Relaxed crystal structures

YH2 (Fm-3m), relaxed in PBE:
{"group": "Fm-3m", "cell": {"a": 5.206}, "sites": [["Y", "4a", 0, 0, 0], ["H", "8c", 0.25, 0.25, 0.25]]}

ErH2 (Fm-3m), relaxed in PBE:
{"group": "Fm-3m", "cell": {"a": 5.124}, "sites": [["Er", "4a", 0, 0, 0], ["H", "8c", 0.25, 0.25, 0.25]]}

ScH2 (Fm-3m), relaxed in PBE:
{"group": "Fm-3m", "cell": {"a": 4.775}, "sites": [["Sc", "4a", 0, 0, 0], ["H", "8c", 0.25, 0.25, 0.25]]}

YbH2 (Pnma), relaxed in PBE:
{"group": "Pnma", "cell": {"a": 5.765, "b": 3.497, "c": 6.633}, "sites": [["Yb", "4c", 0.2427, 0.25, 0.1122], ["H", "4c", 0.3578, 0.25, 0.4297], ["H", "4c", 0.9699, 0.25, 0.6805]]}

LiSrH3 (Pm-3m), relaxed in PBE:
{"group": "Pm-3m", "cell": {"a": 3.803}, "sites": [["Sr", "1a", 0, 0, 0], ["Li", "1b", 0.5, 0.5, 0.5], ["H", "3c", 0, 0.5, 0.5]]}

Y2H3 (R-3m), relaxed in PBE:
{"group": "R-3m", "cell": {"a": 3.685, "c": 35.908}, "sites": [["Y", "6c", 0, 0, 0.2911], ["Y", "6c", 0, 0, 0.1232], ["H", "6c", 0, 0, 0.3537], ["H", "6c", 0, 0, 0.2276], ["H", "6c", 0, 0, 0.0616]]}

CaY2H6 (Immm), relaxed in PBE:
{"group": "Immm", "cell": {"a": 3.714, "b": 11.184, "c": 5.27}, "sites": [["Ca", "2a", 0, 0, 0], ["Y", "4g", 0, 0.3326, 0], ["H", "4j", 0.5, 0, 0.2663], ["H", "8l", 0, 0.1716, 0.2573]]}

CaH2 (Fm-3m), relaxed in PBE:
{"group": "Fm-3m", "cell": {"a": 5.428}, "sites": [["Ca", "4a", 0, 0, 0], ["H", "8c", 0.25, 0.25, 0.25]]}

GdH2 (Fm-3m), relaxed in PBE:
{"group": "Fm-3m", "cell": {"a": 5.3}, "sites": [["Gd", "4a", 0, 0, 0], ["H", "8c", 0.25, 0.25, 0.25]]}

Y3MgH4 (P4/mmm), relaxed in PBE:
{"group": "P4/mmm", "cell": {"a": 3.732, "c": 9.066}, "sites": [["Mg", "1a", 0, 0, 0], ["Y", "2h", 0.5, 0.5, 0.222], ["Y", "1b", 0, 0, 0.5], ["H", "4i", 0, 0.5, 0.3588]]}

LuH2 (Fm-3m), relaxed in PBE:
{"group": "Fm-3m", "cell": {"a": 5.019}, "sites": [["Lu", "4a", 0, 0, 0], ["H", "8c", 0.25, 0.25, 0.25]]}

YScH4 (P4/mmm), relaxed in PBE:
{"group": "P4/mmm", "cell": {"a": 3.528, "c": 5.016}, "sites": [["Y", "1a", 0, 0, 0], ["Sc", "1d", 0.5, 0.5, 0.5], ["H", "4i", 0, 0.5, 0.2701]]}
